Relaxed structures: P63/mmc Ta4AlC3(0001) on P63/mcm Zr5Al3C(0001)

7 cells of Ta4AlC3(0001) on 1 of Zr5Al3C(0001), with [1-540] along [11-20]; the film is strained by +0.6% and +0.6% in the plane and −0.4% along its normal. The learned potential PET-MAD placed the film on the substrate, for up to three pairs of terminations. DFT then relaxed up to 6 Å on each side of the interface, with the rest of the substrate held and the rest of the film rigid, and the same atoms of each slab alone.

The interface (22 Al, 26 C, 28 Ta and 25 Zr atoms), relaxed in r2SCAN+rVV10:
101
Lattice="8.2969 0 0 -4.1485 7.1853 0 0 0 38.4" pbc="T T F"
Zr 4.165 2.409 6.941
Zr -0.017 4.783 6.941
C -4.147 7.183 7.967
Al 3.339 0.003 8.302
Al -1.668 2.89 8.336
Al 2.476 4.295 8.304
Zr 6.237 0.003 8.383
Zr 1.031 1.785 8.387
Zr -3.115 5.398 8.385
C -4.147 7.182 9.504
Zr 4.141 2.394 9.667
Zr 0.005 4.798 9.665
Zr 1.872 0.001 11.079
Al 4.955 0.002 11.098
Zr -0.933 1.618 11.082
Al 1.67 2.898 11.098
Al -2.474 4.287 11.096
Zr 3.216 5.566 11.08
C 0 0 12.466
Zr 4.149 2.395 12.466
Zr 0 4.79 12.466
Al 3.324 0 13.87
Zr 6.44 0 13.87
Zr 0.928 1.608 13.87
Al -1.662 2.879 13.87
Al 2.486 4.306 13.87
Zr -3.22 5.577 13.87
C 0.003 0.005 15.287
Zr 4.148 2.399 15.277
Zr -0.001 4.774 15.351
Zr -0.927 1.65 16.629
Zr 3.182 5.557 16.622
Zr -2.257 7.165 16.627
Al 4.946 0.078 16.7
Al 1.754 2.863 16.729
Al 5.744 4.24 16.716
Zr -0.004 4.8 17.963
C 4.144 7.179 18.094
Zr 4.162 2.385 18.511
Zr 6.405 0.038 19.277
Zr 0.981 1.606 19.288
Zr 5.055 5.537 19.287
Al -1.529 2.992 19.568
Al 2.316 4.354 19.56
Al -0.79 7.01 19.572
Ta 0.003 4.798 21.576
Ta 4.743 0.717 21.806
Ta -0.594 1.695 21.835
Ta 2.394 2.725 21.808
Ta 5.315 3.751 21.808
Ta 2.986 5.818 21.828
Ta -2.38 6.868 21.828
C 0.604 3.104 22.94
C -1.756 5.119 22.944
C 1.173 6.151 22.942
C 2.982 1.022 23.004
C 5.929 2.068 23.001
C 3.553 4.1 23
C -4.146 7.181 23.018
Ta -1.164 3.434 24.236
Ta 1.769 4.455 24.241
Ta -0.58 6.492 24.24
Ta 6.523 0.358 24.267
Ta 1.197 1.367 24.271
Ta 4.153 2.401 24.271
Ta 4.738 5.475 24.268
C 4.738 0.673 25.592
C -0.59 1.712 25.591
C 2.375 2.745 25.594
C 5.351 3.758 25.594
C 0.007 4.787 25.585
C 2.969 5.81 25.59
C -2.359 6.841 25.592
Ta 2.975 1.021 26.907
Ta 5.938 2.047 26.907
Ta 0.605 3.074 26.907
Ta 3.568 4.101 26.907
Ta -1.766 5.127 26.907
Ta 1.197 6.153 26.907
Ta -4.137 7.18 26.907
C 6.53 0.338 28.189
C 1.196 1.365 28.189
C 4.159 2.391 28.189
C -1.175 3.418 28.189
C 1.789 4.444 28.189
C 4.752 5.471 28.189
C -0.582 6.497 28.189
Ta 4.75 0.683 29.371
Ta -0.584 1.709 29.371
Ta 2.38 2.736 29.371
Ta 5.343 3.762 29.371
Ta 0.009 4.788 29.371
Ta 2.972 5.815 29.371
Ta -2.362 6.841 29.371
Al 2.981 1.018 31.556
Al 5.945 2.045 31.556
Al 0.611 3.071 31.556
Al 3.574 4.098 31.556
Al -1.76 5.124 31.556
Al 1.203 6.151 31.556
Al -4.13 7.177 31.556

The strained slab of P63/mmc Ta4AlC3(0001) alone (7 Al, 21 C and 28 Ta atoms), relaxed in r2SCAN+rVV10:
56
Lattice="8.2969 0 0 -4.1485 7.1853 0 0 0 23.04" pbc="T T F"
Ta 4.726 0.702 6.654
Ta -0.608 1.728 6.654
Ta 2.355 2.755 6.654
Ta 5.319 3.781 6.654
Ta -0.015 4.808 6.654
Ta 2.948 5.834 6.654
Ta -2.386 6.861 6.654
C 8.286 0.013 7.806
C 2.952 1.039 7.806
C 5.915 2.066 7.806
C 0.582 3.092 7.806
C 3.545 4.119 7.806
C -1.789 5.145 7.806
C 1.174 6.172 7.806
Ta 6.51 0.356 9.101
Ta 1.177 1.382 9.101
Ta 4.14 2.409 9.101
Ta -1.194 3.435 9.101
Ta 1.769 4.462 9.101
Ta 4.732 5.488 9.101
Ta -0.601 6.514 9.101
C 4.732 0.692 10.436
C -0.602 1.718 10.436
C 2.361 2.745 10.436
C 5.324 3.771 10.436
C -0.009 4.798 10.436
C 2.954 5.824 10.436
C -2.38 6.851 10.436
Ta -0.003 0.003 11.747
Ta 2.961 1.03 11.747
Ta 5.924 2.056 11.747
Ta 0.59 3.083 11.747
Ta 3.553 4.109 11.747
Ta -1.78 5.136 11.747
Ta 1.183 6.162 11.747
C 6.515 0.347 13.028
C 1.182 1.373 13.028
C 4.145 2.4 13.028
C -1.189 3.426 13.028
C 1.774 4.453 13.028
C 4.737 5.479 13.028
C -0.596 6.506 13.028
Ta 4.736 0.691 14.211
Ta -0.598 1.718 14.211
Ta 2.365 2.744 14.211
Ta 5.328 3.771 14.211
Ta -0.005 4.797 14.211
Ta 2.958 5.824 14.211
Ta -2.376 6.85 14.211
Al 0.004 0.001 16.395
Al 2.967 1.027 16.395
Al 5.93 2.054 16.395
Al 0.597 3.08 16.395
Al 3.56 4.107 16.395
Al -1.774 5.133 16.395
Al 1.189 6.16 16.395

The interface (22 Al, 26 C, 28 Ta and 25 Zr atoms), relaxed in r2SCAN+rVV10:
101
Lattice="8.2969 0 0 -4.1485 7.1853 0 0 0 38.4" pbc="T T F"
Al -1.653 2.865 7.179
Al 2.497 4.323 7.183
Al -0.843 7.184 7.166
Zr 6.385 0.004 7.3
Zr 0.958 1.658 7.3
Zr -3.192 5.537 7.301
Zr 4.149 2.39 8.334
Zr 0.002 4.794 8.338
C 0 0.001 8.443
Al 4.908 0.002 9.84
Al 1.698 2.941 9.834
Al -2.452 4.246 9.833
Zr 1.857 0.001 9.967
Zr -0.925 1.609 9.97
Zr 3.224 5.58 9.971
C 0.003 0.001 11.329
Zr 4.15 2.397 11.342
Zr -0.001 4.788 11.34
Al 3.324 0 12.75
Zr 6.44 0 12.75
Zr 0.928 1.608 12.75
Al -1.662 2.879 12.75
Al 2.486 4.306 12.75
Zr -3.22 5.577 12.75
C 0 0 14.155
Zr 4.149 2.395 14.155
Zr 0 4.79 14.155
Al 5.778 4.341 15.38
Zr 3.23 5.618 15.47
Zr 7.334 1.572 15.605
Al 1.684 2.873 15.579
Zr -2.31 7.175 15.617
Al 0.756 7.134 15.709
Zr 4.433 2.467 16.993
Zr -0.312 4.606 16.988
C 4.112 7.134 17.055
Al 2.404 4.306 17.72
Al -0.723 7.118 18.333
Zr -3.19 5.533 18.433
Zr 0.856 1.527 18.482
Zr 2.308 7.156 18.551
Al 6.415 2.862 19.099
Zr 3.515 2.531 19.361
Zr 0.308 4.685 19.404
C -3.955 7.088 20.015
Ta 2.069 0.301 21.321
Ta 7.477 1.3 21.413
Ta 3.835 5.492 21.409
Ta 0.889 6.494 21.532
Ta 1.567 3.357 21.556
Ta -1.469 4.39 21.572
Ta 4.554 2.362 21.679
C -2.664 5.803 22.647
C 3.852 0.637 22.708
C 0.935 1.635 22.661
C 3.305 3.737 22.746
C 0.334 4.757 22.73
C 2.711 6.802 22.676
C 6.327 2.697 22.762
Ta -3.813 7.136 23.941
Ta 5.684 0.989 23.977
Ta 2.705 1.984 23.978
Ta -0.255 3.045 23.981
Ta 5.054 4.071 23.996
Ta 2.108 5.078 23.977
Ta -0.854 6.136 23.965
C 2.104 0.293 25.304
C 7.46 1.33 25.308
C 4.489 2.353 25.317
C 1.53 3.387 25.316
C -1.434 4.409 25.31
C 3.895 5.447 25.306
C 0.927 6.463 25.308
Ta 3.899 0.644 26.627
Ta 0.936 1.67 26.627
Ta 6.27 2.697 26.627
Ta 3.307 3.723 26.627
Ta 0.344 4.75 26.627
Ta -2.62 5.776 26.627
Ta 2.714 6.803 26.627
C 5.678 0.984 27.908
C 2.715 2.011 27.908
C -0.248 3.037 27.908
C 5.085 4.064 27.908
C 2.122 5.09 27.908
C -0.841 6.117 27.908
C -3.804 7.143 27.908
Ta 2.123 0.297 29.091
Ta 7.457 1.324 29.091
Ta 4.494 2.35 29.091
Ta 1.531 3.377 29.091
Ta -1.433 4.403 29.091
Ta 3.901 5.43 29.091
Ta 0.938 6.456 29.091
Al 3.9 0.651 31.276
Al 0.937 1.677 31.276
Al 6.271 2.704 31.276
Al 3.308 3.73 31.276
Al 0.344 4.756 31.276
Al -2.619 5.783 31.276
Al 2.715 6.809 31.276

The interface (22 Al, 26 C, 28 Ta and 25 Zr atoms), relaxed in r2SCAN+rVV10:
101
Lattice="8.2969 0 0 -4.1485 7.1853 0 0 0 38.4" pbc="T T F"
Al -0.843 7.184 7.35
Al -1.653 2.865 7.362
Al 2.497 4.323 7.367
Zr 6.385 0.004 7.483
Zr 0.958 1.658 7.483
Zr -3.192 5.537 7.484
Zr 4.149 2.39 8.517
Zr 0.002 4.794 8.521
C 0 0.001 8.626
Al 4.908 0.002 10.023
Al 1.698 2.941 10.018
Al -2.452 4.246 10.017
Zr 1.857 0.001 10.15
Zr -0.925 1.609 10.154
Zr 3.224 5.58 10.155
C 0.003 0.001 11.512
Zr 4.15 2.397 11.525
Zr -0.001 4.788 11.524
Al 3.324 0 12.934
Zr 6.44 0 12.934
Zr 0.928 1.608 12.934
Al -1.662 2.879 12.934
Al 2.486 4.306 12.934
Zr -3.22 5.577 12.934
C 0 0 14.338
Zr 4.149 2.395 14.338
Zr 0 4.79 14.338
Al 1.665 2.885 15.73
Al -2.479 4.301 15.718
Zr -2.26 7.178 15.715
Zr 7.366 1.606 15.766
Zr 3.218 5.565 15.766
Al 0.793 7.174 15.894
C -4.135 7.175 17.116
Zr 4.154 2.51 17.196
Zr -0.028 4.67 17.227
Al 3.548 0.002 18.407
Zr 1.02 1.639 18.439
Zr -3.129 5.531 18.429
Al 2.431 4.305 18.62
Zr 6.578 0.009 18.658
Al 6.569 2.917 18.69
C 0.278 0.004 19.797
Zr 3.762 2.388 20.326
Zr -0.04 4.685 20.431
Al -1.978 7.048 20.593
Al 4.921 0.179 21.312
Al 6.681 2.267 21.328
Al 1.033 2.074 21.396
Al 5.511 4.587 21.352
Al 2.655 4.695 21.412
Al 3.683 6.983 21.541
Ta 2.566 0.182 23.479
Ta 4.942 2.216 23.555
Ta 1.983 3.257 23.639
Ta -1.013 4.245 23.562
Ta 1.414 6.269 23.623
Ta -0.409 1.234 23.683
Ta 4.308 5.318 23.659
C 6.093 0.845 24.805
C 3.163 1.857 24.761
C 0.193 2.931 24.827
C 5.537 3.921 24.804
C -0.412 5.978 24.754
C -3.339 7.021 24.809
C 2.565 4.946 24.869
Ta 4.335 0.511 26.051
Ta 1.398 1.539 26.073
Ta 6.707 2.567 26.095
Ta 3.764 3.585 26.073
Ta 0.781 4.62 26.081
Ta -2.164 5.655 26.056
Ta 3.161 6.677 26.104
C 2.564 0.168 27.403
C -0.399 1.194 27.403
C 4.934 2.221 27.403
C 1.971 3.247 27.403
C -0.992 4.274 27.403
C 4.342 5.3 27.403
C 1.379 6.327 27.403
Ta 6.123 0.853 28.723
Ta 3.16 1.879 28.723
Ta 0.197 2.906 28.723
Ta 5.53 3.932 28.723
Ta 2.567 4.959 28.723
Ta -0.396 5.985 28.723
Ta -3.359 7.012 28.723
C 4.345 0.507 29.999
C 1.382 1.533 29.999
C 6.716 2.56 29.999
C 3.753 3.586 29.999
C 0.789 4.613 29.999
C -2.174 5.639 29.999
C 3.16 6.666 29.999
Ta 2.567 0.164 31.192
Ta -0.396 1.19 31.192
Ta 4.938 2.216 31.192
Ta 1.974 3.243 31.192
Ta -0.989 4.269 31.192
Ta 4.345 5.296 31.192
Ta 1.382 6.322 31.192

The strained slab of P63/mmc Ta4AlC3(0001) alone (7 Al, 21 C and 28 Ta atoms), relaxed in r2SCAN+rVV10:
56
Lattice="8.2969 0 0 -4.1485 7.1853 0 0 0 23.04" pbc="T T F"
Al 4.424 0.531 6.591
Al 1.461 1.558 6.591
Al 6.793 2.583 6.591
Al 3.831 3.609 6.592
Al 0.868 4.636 6.591
Al -2.095 5.663 6.591
Al 3.237 6.691 6.591
Ta 2.653 0.179 8.814
Ta -0.31 1.205 8.814
Ta 5.023 2.231 8.815
Ta 2.06 3.258 8.815
Ta -0.903 4.284 8.814
Ta 4.431 5.311 8.814
Ta 1.467 6.337 8.814
C 6.207 0.864 10.013
C 3.244 1.89 10.013
C 0.281 2.917 10.013
C 5.614 3.943 10.012
C 2.651 4.97 10.013
C -0.312 5.996 10.013
C -3.275 7.022 10.013
Ta 4.441 0.516 11.289
Ta 1.478 1.543 11.289
Ta 6.812 2.57 11.289
Ta 3.849 3.596 11.289
Ta 0.885 4.623 11.289
Ta -2.078 5.649 11.289
Ta 3.256 6.675 11.289
C 2.653 0.18 12.608
C -0.31 1.207 12.608
C 5.024 2.233 12.608
C 2.061 3.26 12.608
C -0.902 4.286 12.608
C 4.431 5.313 12.608
C 1.468 6.339 12.608
Ta 6.213 0.865 13.928
Ta 3.25 1.891 13.928
Ta 0.286 2.918 13.928
Ta 5.62 3.945 13.928
Ta 2.657 4.971 13.928
Ta -0.306 5.997 13.928
Ta -3.269 7.024 13.928
C 4.435 0.519 15.204
C 1.472 1.546 15.204
C 6.805 2.572 15.204
C 3.842 3.599 15.204
C 0.879 4.625 15.204
C -2.084 5.652 15.204
C 3.25 6.678 15.204
Ta 2.657 0.176 16.397
Ta -0.306 1.202 16.397
Ta 5.027 2.229 16.397
Ta 2.064 3.255 16.397
Ta -0.899 4.282 16.397
Ta 4.434 5.308 16.397
Ta 1.471 6.335 16.397
